Relaxed structures: Rh(111) on CaZrO3(001) (orthorhombic perovskite structure)

The metal film is strained to fit the substrate, and the learned potential PET-MAD placed it. DFT then relaxed the substrate's upper half and the film's two nearest planes, with the rest of the film rigid.

The substrate's slab alone (16 Ca, 48 O and 16 Zr atoms), relaxed in r2SCAN+rVV10:
80
Lattice="0 7.9908 0 -11.5106 0 0 0 0 29.494" pbc="T T F"
O -6.602 0.064 5.5
O -0.846 0.064 5.5
O -6.602 3.932 5.5
O -0.846 3.932 5.5
O -8.854 5.993 5.687
O -3.099 5.993 5.687
Ca -11.211 5.993 6.01
Ca -5.455 5.993 6.01
Ca -11.269 1.998 6.229
Ca -5.513 1.998 6.229
O -8.883 1.997 6.313
O -3.128 1.997 6.313
Zr -8.348 4.067 6.335
Zr -2.593 4.067 6.335
Zr -8.348 7.918 6.335
Zr -2.593 7.918 6.335
O -10.289 4.354 7.431
O -4.534 4.354 7.431
O -10.289 7.632 7.431
O -4.534 7.632 7.431
O -7.583 4.357 8.133
O -1.828 4.357 8.133
O -7.583 7.628 8.133
O -1.828 7.628 8.133
O -6.031 1.998 8.465
O -0.276 1.998 8.465
Zr -11.448 0.003 9.065
Zr -5.693 0.003 9.065
Zr -11.448 3.992 9.065
Zr -5.693 3.992 9.065
Ca -8.938 5.993 9.084
Ca -3.182 5.993 9.084
Ca -8.31 1.997 9.221
Ca -2.555 1.997 9.221
O -11.287 5.993 9.667
O -5.532 5.993 9.667
O -9.781 0.461 10.206
O -4.026 0.461 10.206
O -9.781 3.535 10.206
O -4.026 3.535 10.206
O -6.915 0.498 10.775
O -1.16 0.498 10.775
O -6.915 3.496 10.775
O -1.16 3.496 10.775
O -8.392 5.993 11.332
O -2.636 5.993 11.332
Ca -11.182 1.998 11.775
Ca -5.427 1.998 11.775
Zr -8.561 0.008 11.929
Zr -2.806 0.008 11.929
Zr -8.561 3.987 11.929
Zr -2.806 3.987 11.929
Ca -6.05 5.993 11.925
Ca -0.295 5.993 11.925
O -8.906 1.998 12.541
O -3.151 1.998 12.541
O -10.451 4.358 12.864
O -4.696 4.358 12.864
O -10.451 7.627 12.864
O -4.696 7.627 12.864
O -7.396 4.352 13.559
O -1.641 4.352 13.559
O -7.396 7.634 13.559
O -1.641 7.634 13.559
O -5.992 1.998 14.689
O -0.237 1.998 14.689
Zr -11.212 4.066 14.662
Zr -5.457 4.066 14.662
Zr -11.212 7.919 14.662
Zr -5.457 7.919 14.662
Ca -8.378 1.997 14.77
Ca -2.623 1.997 14.77
Ca -8.32 5.993 14.979
Ca -2.565 5.993 14.979
O -5.965 5.993 15.306
O -0.209 5.993 15.306
O -9.464 0.061 15.495
O -3.709 0.061 15.495
O -9.464 3.934 15.495
O -3.709 3.934 15.495

The strained film alone (60 Rh atoms), relaxed in r2SCAN+rVV10:
60
Lattice="0 7.9908 0 -11.5106 0 0 0 0 29.494" pbc="T T F"
Rh -1.814 0.244 17.82
Rh -8.721 0.777 17.82
Rh -4.116 1.309 17.82
Rh -11.023 1.842 17.82
Rh -6.418 2.375 17.82
Rh -1.814 2.908 17.82
Rh -8.721 3.44 17.82
Rh -4.116 3.973 17.82
Rh -11.023 4.506 17.82
Rh -6.418 5.038 17.82
Rh -1.814 5.571 17.82
Rh -8.721 6.104 17.82
Rh -4.116 6.637 17.82
Rh -11.023 7.169 17.82
Rh -6.418 7.702 17.82
Rh -10.248 0.515 19.988
Rh -5.644 1.048 19.988
Rh -1.04 1.581 19.988
Rh -7.946 2.114 19.988
Rh -3.342 2.646 19.988
Rh -10.248 3.179 19.988
Rh -5.644 3.712 19.988
Rh -1.04 4.245 19.988
Rh -7.946 4.777 19.988
Rh -3.342 5.31 19.988
Rh -10.248 5.843 19.988
Rh -5.644 6.375 19.988
Rh -1.04 6.908 19.988
Rh -7.946 7.441 19.988
Rh -3.342 7.974 19.988
Rh -0.261 0.264 22.144
Rh -7.168 0.797 22.144
Rh -2.563 1.329 22.144
Rh -9.47 1.862 22.144
Rh -4.865 2.395 22.144
Rh -0.261 2.928 22.144
Rh -7.168 3.46 22.144
Rh -2.563 3.993 22.144
Rh -9.47 4.526 22.144
Rh -4.865 5.059 22.144
Rh -0.261 5.591 22.144
Rh -7.168 6.124 22.144
Rh -2.563 6.657 22.144
Rh -9.47 7.189 22.144
Rh -4.865 7.722 22.144
Rh -1.796 0.087 24.331
Rh -8.702 0.619 24.331
Rh -4.098 1.152 24.331
Rh -11.004 1.685 24.331
Rh -6.4 2.217 24.331
Rh -1.796 2.75 24.331
Rh -8.702 3.283 24.331
Rh -4.098 3.816 24.331
Rh -11.004 4.348 24.331
Rh -6.4 4.881 24.331
Rh -1.796 5.414 24.331
Rh -8.702 5.947 24.331
Rh -4.098 6.479 24.331
Rh -11.004 7.012 24.331
Rh -6.4 7.545 24.331
